Relaxed structures from a DFT study of atomic Cl adsorbed on AlN(0001), with OH on three in four of the top Al atoms and H2O on the rest

They can include metastable forms and reference structures, such as a clean host or a free molecule. Learned potentials proposed many of the starting structures, and made any amorphous part.

A slab (Al48ClH24N48O12, net moment 1 μB), relaxed in r2SCAN+rVV10 with the first 57 atoms held:
133
Lattice="10.7517 0 0 -5.3759 9.3113 0 0 0 28" pbc="T T F"
H 1.787 0.009 5.001
H -0.886 1.552 5
H 1.787 3.095 5.001
H 7.163 3.113 5
H 4.49 4.656 5.001
H 1.786 6.216 5.001
H 7.163 6.199 5.001
H -0.886 7.76 5.001
H 1.787 9.302 5.001
N 7.169 0.002 6.023
N 4.48 1.552 6.023
N 9.854 1.552 6.022
N 1.793 3.105 6.023
N 7.169 3.102 6.023
N -0.896 4.656 6.023
N 4.478 4.656 6.023
N -3.583 6.209 6.023
N 1.793 6.206 6.023
N -0.898 7.76 6.023
N 4.48 7.759 6.023
N -3.583 9.31 6.023
Al 3.62 0.064 6.588
Al 0.896 1.552 6.617
Al 6.199 1.552 6.587
Al 3.621 3.04 6.587
Al -1.756 3.167 6.588
Al 0.823 4.655 6.587
Al 6.272 4.655 6.618
Al -1.755 6.144 6.587
Al 3.62 6.271 6.587
Al 0.896 7.76 6.617
Al 6.199 7.759 6.587
Al 3.621 9.248 6.588
N 3.584 0 8.482
N 8.96 0 8.482
N 0.896 1.552 8.482
N 6.272 1.552 8.482
N -1.792 3.104 8.482
N 3.584 3.104 8.482
N 0.896 4.656 8.482
N 6.272 4.656 8.482
N -1.792 6.207 8.482
N 3.584 6.207 8.482
N -4.48 7.759 8.482
N 0.896 7.759 8.482
Al 1.792 0 9.071
Al 7.168 0 9.071
Al -0.896 1.552 9.071
Al 4.48 1.552 9.071
Al 1.792 3.104 9.071
Al 7.168 3.104 9.071
Al -0.896 4.656 9.071
Al 4.48 4.656 9.071
Al -3.584 6.207 9.071
Al 1.792 6.207 9.071
Al -0.896 7.759 9.071
Al 4.48 7.759 9.071
N 1.779 0.012 10.947
N -3.578 6.199 10.942
N 4.485 7.755 10.949
N -0.899 1.558 10.954
N 4.48 1.555 10.956
N 1.798 3.102 10.96
N 7.166 3.105 10.952
N -0.89 4.647 10.957
N 4.483 4.651 10.952
N 1.787 6.216 10.951
N -0.898 7.763 10.953
N 1.791 9.305 10.956
Al -4.467 7.753 11.55
Al 3.569 0.009 11.557
Al 0.886 1.562 11.586
Al 6.271 1.554 11.566
Al 3.59 3.103 11.592
Al 8.952 3.104 11.587
Al 0.905 4.656 11.57
Al 6.274 4.656 11.575
Al -1.788 6.199 11.555
Al 3.583 6.202 11.553
Al 0.889 7.76 11.572
Al 3.592 9.31 11.552
N 3.543 0.005 13.429
N 6.278 1.537 13.445
N 6.278 4.662 13.444
N -1.771 6.196 13.433
N 3.582 6.21 13.426
N -4.458 7.738 13.42
N 3.596 9.29 13.433
N 0.868 1.576 13.467
N 3.606 3.101 13.492
N 8.941 3.112 13.482
N 0.924 4.668 13.45
N 0.868 7.771 13.468
Al -0.875 4.653 14.034
Al 4.504 7.74 13.972
Al -0.932 7.767 13.998
Al 1.799 9.309 14.002
Al 1.749 0.005 14.055
Al 4.481 1.52 14.074
Al 9.827 1.548 14.096
Al 1.804 3.108 14.087
Al 7.136 3.103 14.097
Al 4.493 4.679 14.071
Al -3.561 6.193 14.066
Al 1.801 6.226 14.072
O 4.476 1.199 15.801
O 9.485 1.327 15.805
O 1.674 3.142 15.834
O 6.772 3.088 15.803
O -0.612 4.718 15.795
O 4.503 4.967 15.817
O -3.351 6.343 15.807
O 1.911 6.561 15.795
O 4.727 7.636 15.809
O -1.181 7.871 15.818
O 1.985 9.132 15.824
O -3.909 9.185 15.786
H 5.575 8.145 16.041
H 8.203 0.319 16.08
H 0.213 4.29 16.108
H 4.797 6.669 16.06
H -2.028 7.383 16.069
H 2.027 8.139 16.05
H -1.201 8.835 16.09
H 5.191 4.432 16.243
H 1.391 0.707 16.264
H 5.207 1.621 16.273
H 2.467 5.986 16.331
H 2.473 3.152 16.366
H -3.147 5.577 16.356
H -1.166 2.037 16.453
H 7.443 3.193 16.491
Cl -1.715 3.991 17.734

A slab (Al48ClH24N48O12, net moment 1 μB), relaxed in r2SCAN+rVV10 with the first 57 atoms held:
133
Lattice="10.7517 0 0 -5.3759 9.3113 0 0 0 28" pbc="T T F"
H 1.787 0.009 5.001
H -0.886 1.552 5
H 1.787 3.095 5.001
H 7.163 3.113 5
H 4.49 4.656 5.001
H 1.786 6.216 5.001
H 7.163 6.199 5.001
H -0.886 7.76 5.001
H 1.787 9.302 5.001
N 7.169 0.002 6.023
N 4.48 1.552 6.023
N 9.854 1.552 6.022
N 1.793 3.105 6.023
N 7.169 3.102 6.023
N -0.896 4.656 6.023
N 4.478 4.656 6.023
N -3.583 6.209 6.023
N 1.793 6.206 6.023
N -0.898 7.76 6.023
N 4.48 7.759 6.023
N -3.583 9.31 6.023
Al 3.62 0.064 6.588
Al 0.896 1.552 6.617
Al 6.199 1.552 6.587
Al 3.621 3.04 6.587
Al -1.756 3.167 6.588
Al 0.823 4.655 6.587
Al 6.272 4.655 6.618
Al -1.755 6.144 6.587
Al 3.62 6.271 6.587
Al 0.896 7.76 6.617
Al 6.199 7.759 6.587
Al 3.621 9.248 6.588
N 3.584 0 8.482
N 8.96 0 8.482
N 0.896 1.552 8.482
N 6.272 1.552 8.482
N -1.792 3.104 8.482
N 3.584 3.104 8.482
N 0.896 4.656 8.482
N 6.272 4.656 8.482
N -1.792 6.207 8.482
N 3.584 6.207 8.482
N -4.48 7.759 8.482
N 0.896 7.759 8.482
Al 1.792 0 9.071
Al 7.168 0 9.071
Al -0.896 1.552 9.071
Al 4.48 1.552 9.071
Al 1.792 3.104 9.071
Al 7.168 3.104 9.071
Al -0.896 4.656 9.071
Al 4.48 4.656 9.071
Al -3.584 6.207 9.071
Al 1.792 6.207 9.071
Al -0.896 7.759 9.071
Al 4.48 7.759 9.071
N 1.781 0.007 10.948
N 9.846 1.558 10.946
N 4.486 7.753 10.944
N 4.484 1.552 10.951
N 1.794 3.104 10.956
N 7.162 3.112 10.954
N -0.885 4.652 10.96
N 4.483 4.654 10.954
N 1.788 6.209 10.959
N 7.172 6.196 10.952
N -0.895 7.764 10.952
N 1.794 9.303 10.952
Al 3.576 0.009 11.548
Al 6.275 7.75 11.55
Al 0.879 1.564 11.561
Al 6.279 1.553 11.561
Al 3.589 3.103 11.578
Al 8.95 3.11 11.58
Al 0.905 4.653 11.595
Al 6.265 4.654 11.595
Al -1.784 6.202 11.554
Al 3.587 6.206 11.57
Al 0.895 7.758 11.57
Al 3.595 9.304 11.554
N 3.552 0.011 13.429
N 6.29 1.535 13.438
N 0.854 1.558 13.43
N -1.765 6.209 13.434
N 3.589 6.212 13.439
N -4.456 7.745 13.428
N 3.602 9.286 13.424
N 3.599 3.085 13.459
N 8.937 3.123 13.461
N 0.923 4.649 13.497
N 6.261 4.669 13.487
N 0.878 7.769 13.461
Al 1.758 0.012 13.97
Al 4.496 1.537 14.049
Al -3.563 6.207 14.034
Al -0.914 7.774 14.004
Al 1.818 9.305 13.997
Al 9.812 1.553 14.064
Al 1.803 3.065 14.085
Al 7.144 3.098 14.108
Al -0.88 4.646 14.073
Al 4.457 4.655 14.101
Al 1.809 6.225 14.08
Al 4.502 7.741 14.064
O 1.535 0.063 15.803
O 4.597 1.169 15.788
O 9.547 1.402 15.788
O 1.791 2.704 15.804
O 6.84 2.911 15.81
O -1.035 4.678 15.823
O 4.133 4.728 15.814
O -3.179 6.292 15.791
O 1.861 6.488 15.822
O 4.753 7.889 15.802
O -0.973 8.046 15.819
O 2.011 9.108 15.822
H -2.435 5.673 16.023
H -4.706 8.889 16.037
H -0.883 9.134 15.975
H 8.223 0.277 16.097
H 1.52 1.03 16.08
H 2.043 8.119 16.051
H 5.355 1.619 16.204
H 2.582 5.974 16.22
H -1.783 7.705 16.237
H -1.253 2.228 16.282
H 2.505 3.112 16.309
H 4.883 7.104 16.349
H -0.276 4.935 16.356
H 7.017 3.588 16.47
H 4.823 4.648 16.482
Cl 6.443 5.643 17.762

A slab (Al48ClH24N48O12, net moment 1 μB), relaxed in r2SCAN+rVV10 with the first 57 atoms held:
133
Lattice="10.7517 0 0 -5.3759 9.3113 0 0 0 28" pbc="T T F"
H 1.787 0.009 5.001
H -0.886 1.552 5
H 1.787 3.095 5.001
H 7.163 3.113 5
H 4.49 4.656 5.001
H 1.786 6.216 5.001
H 7.163 6.199 5.001
H -0.886 7.76 5.001
H 1.787 9.302 5.001
N 7.169 0.002 6.023
N 4.48 1.552 6.023
N 9.854 1.552 6.022
N 1.793 3.105 6.023
N 7.169 3.102 6.023
N -0.896 4.656 6.023
N 4.478 4.656 6.023
N -3.583 6.209 6.023
N 1.793 6.206 6.023
N -0.898 7.76 6.023
N 4.48 7.759 6.023
N -3.583 9.31 6.023
Al 3.62 0.064 6.588
Al 0.896 1.552 6.617
Al 6.199 1.552 6.587
Al 3.621 3.04 6.587
Al -1.756 3.167 6.588
Al 0.823 4.655 6.587
Al 6.272 4.655 6.618
Al -1.755 6.144 6.587
Al 3.62 6.271 6.587
Al 0.896 7.76 6.617
Al 6.199 7.759 6.587
Al 3.621 9.248 6.588
N 3.584 0 8.482
N 8.96 0 8.482
N 0.896 1.552 8.482
N 6.272 1.552 8.482
N -1.792 3.104 8.482
N 3.584 3.104 8.482
N 0.896 4.656 8.482
N 6.272 4.656 8.482
N -1.792 6.207 8.482
N 3.584 6.207 8.482
N -4.48 7.759 8.482
N 0.896 7.759 8.482
Al 1.792 0 9.071
Al 7.168 0 9.071
Al -0.896 1.552 9.071
Al 4.48 1.552 9.071
Al 1.792 3.104 9.071
Al 7.168 3.104 9.071
Al -0.896 4.656 9.071
Al 4.48 4.656 9.071
Al -3.584 6.207 9.071
Al 1.792 6.207 9.071
Al -0.896 7.759 9.071
Al 4.48 7.759 9.071
N 1.784 0.006 10.946
N 7.17 6.199 10.946
N 4.487 1.553 10.954
N 9.847 1.555 10.95
N 1.8 3.102 10.951
N 7.159 3.108 10.952
N -0.887 4.649 10.952
N 4.482 4.658 10.953
N 1.79 6.209 10.957
N -0.897 7.761 10.952
N 4.481 7.762 10.954
N 1.793 9.305 10.962
Al 3.578 0.01 11.547
Al 8.965 -0.001 11.575
Al 0.886 1.563 11.551
Al 6.276 1.554 11.579
Al 3.594 3.104 11.581
Al 8.947 3.111 11.569
Al 0.904 4.649 11.579
Al 6.268 4.658 11.585
Al -1.789 6.195 11.556
Al 3.588 6.21 11.572
Al 0.892 7.755 11.567
Al 6.275 7.751 11.555
N 3.555 0.006 13.426
N 0.869 1.561 13.417
N 8.934 3.118 13.444
N -1.774 6.191 13.429
N 3.588 6.223 13.449
N -4.461 7.752 13.43
N 8.962 0.002 13.473
N 6.287 1.537 13.469
N 3.611 3.094 13.463
N 0.923 4.64 13.468
N 6.267 4.671 13.461
N 0.87 7.752 13.458
Al 1.762 0.012 13.97
Al 9.831 1.576 14.033
Al 1.802 6.2 14.049
Al -0.93 7.756 13.977
Al 1.79 9.292 14.027
Al 4.487 1.53 14.083
Al 1.813 3.074 14.078
Al 7.149 3.122 14.097
Al -0.881 4.641 14.072
Al 4.478 4.67 14.085
Al -3.567 6.206 14.066
Al 4.503 7.758 14.08
O 1.539 0.088 15.802
O 4.486 1.144 15.8
O -0.841 1.753 15.81
O 1.851 2.74 15.799
O 6.907 3.24 15.82
O -0.88 4.495 15.814
O 4.351 4.802 15.827
O -3.375 6.39 15.816
O 1.815 6.402 15.811
O -1.199 7.808 15.799
O 4.696 7.947 15.818
O 1.772 8.923 15.818
H -2.07 7.315 16.022
H 1.824 7.893 15.987
H -4.702 8.934 16.046
H 1.534 1.055 16.075
H -0.785 2.702 16.078
H -1.189 8.763 16.098
H 2.565 5.968 16.246
H 5.157 1.581 16.334
H 2.615 3.078 16.278
H 5.073 4.369 16.301
H -0.172 4.932 16.3
H -3.173 5.557 16.264
H 4.933 7.135 16.282
H 7.709 0.089 16.483
H 7.482 2.816 16.47
Cl 8.669 1.304 17.745

A slab (Al48H24N48O12), relaxed in r2SCAN+rVV10 with the first 57 atoms held:
132
Lattice="10.7517 0 0 -5.3759 9.3113 0 0 0 28" pbc="T T F"
H 1.787 0.009 5.001
H -0.886 1.552 5
H 1.787 3.095 5.001
H 7.163 3.113 5
H 4.49 4.656 5.001
H 1.786 6.216 5.001
H 7.163 6.199 5.001
H -0.886 7.76 5.001
H 1.787 9.302 5.001
N 7.169 0.002 6.023
N 4.48 1.552 6.023
N 9.854 1.552 6.022
N 1.793 3.105 6.023
N 7.169 3.102 6.023
N -0.896 4.656 6.023
N 4.478 4.656 6.023
N -3.583 6.209 6.023
N 1.793 6.206 6.023
N -0.898 7.76 6.023
N 4.48 7.759 6.023
N -3.583 9.31 6.023
Al 3.62 0.064 6.588
Al 0.896 1.552 6.617
Al 6.199 1.552 6.587
Al 3.621 3.04 6.587
Al -1.756 3.167 6.588
Al 0.823 4.655 6.587
Al 6.272 4.655 6.618
Al -1.755 6.144 6.587
Al 3.62 6.271 6.587
Al 0.896 7.76 6.617
Al 6.199 7.759 6.587
Al 3.621 9.248 6.588
N 3.584 0 8.482
N 8.96 0 8.482
N 0.896 1.552 8.482
N 6.272 1.552 8.482
N -1.792 3.104 8.482
N 3.584 3.104 8.482
N 0.896 4.656 8.482
N 6.272 4.656 8.482
N -1.792 6.207 8.482
N 3.584 6.207 8.482
N -4.48 7.759 8.482
N 0.896 7.759 8.482
Al 1.792 0 9.071
Al 7.168 0 9.071
Al -0.896 1.552 9.071
Al 4.48 1.552 9.071
Al 1.792 3.104 9.071
Al 7.168 3.104 9.071
Al -0.896 4.656 9.071
Al 4.48 4.656 9.071
Al -3.584 6.207 9.071
Al 1.792 6.207 9.071
Al -0.896 7.759 9.071
Al 4.48 7.759 9.071
N 1.781 0.011 10.945
N -0.897 1.555 10.948
N 7.164 3.106 10.948
N -3.576 6.199 10.942
N 4.484 7.754 10.95
N 4.48 1.557 10.957
N 1.798 3.106 10.962
N -0.886 4.648 10.953
N 4.483 4.653 10.954
N 1.784 6.212 10.959
N -0.897 7.765 10.954
N 1.79 9.306 10.957
Al -4.466 7.753 11.545
Al 3.592 9.31 11.548
Al 3.57 0.011 11.556
Al 0.889 1.564 11.579
Al 6.272 1.557 11.566
Al 3.589 3.106 11.595
Al 8.954 3.105 11.573
Al 0.9 4.652 11.595
Al 6.275 4.657 11.575
Al -1.783 6.196 11.555
Al 3.581 6.202 11.558
Al 0.889 7.759 11.573
N 3.546 0.01 13.43
N 8.943 3.103 13.448
N 6.282 4.665 13.446
N -1.763 6.194 13.427
N 3.578 6.211 13.436
N -4.46 7.741 13.413
N 3.595 9.289 13.43
N 6.282 1.543 13.451
N 0.869 1.572 13.453
N 3.609 3.106 13.494
N 0.913 4.659 13.489
N 0.871 7.772 13.473
Al 1.749 0.009 14.048
Al 7.179 0.001 13.996
Al 4.507 7.744 13.967
Al -0.934 7.767 13.985
Al 4.484 1.526 14.072
Al 9.83 1.553 14.067
Al 1.803 3.093 14.115
Al 7.158 3.109 14.082
Al -0.891 4.634 14.082
Al 4.499 4.68 14.072
Al -3.554 6.204 14.056
Al 1.796 6.22 14.075
O 4.529 1.202 15.803
O 9.522 1.357 15.792
O 6.908 3.12 15.819
O -1.023 4.509 15.824
O 4.535 4.976 15.818
O -3.338 6.359 15.805
O 1.863 6.52 15.815
O 4.738 7.656 15.807
O -1.179 7.879 15.815
O 2.007 9.123 15.827
O -3.898 9.19 15.783
O 1.768 2.962 15.852
H -2.068 7.445 16.033
H 5.584 8.184 16.029
H 8.214 0.303 16.1
H 4.827 6.691 16.059
H 2.038 8.134 16.056
H -1.165 8.849 16.074
H 1.428 0.739 16.221
H 5.258 4.494 16.246
H -2.85 5.605 16.168
H 5.278 1.604 16.263
H -0.957 2.099 16.343
H 2.606 2.998 16.32
H -0.255 4.756 16.348
H 2.459 5.952 16.318
H 7.694 3.174 16.368
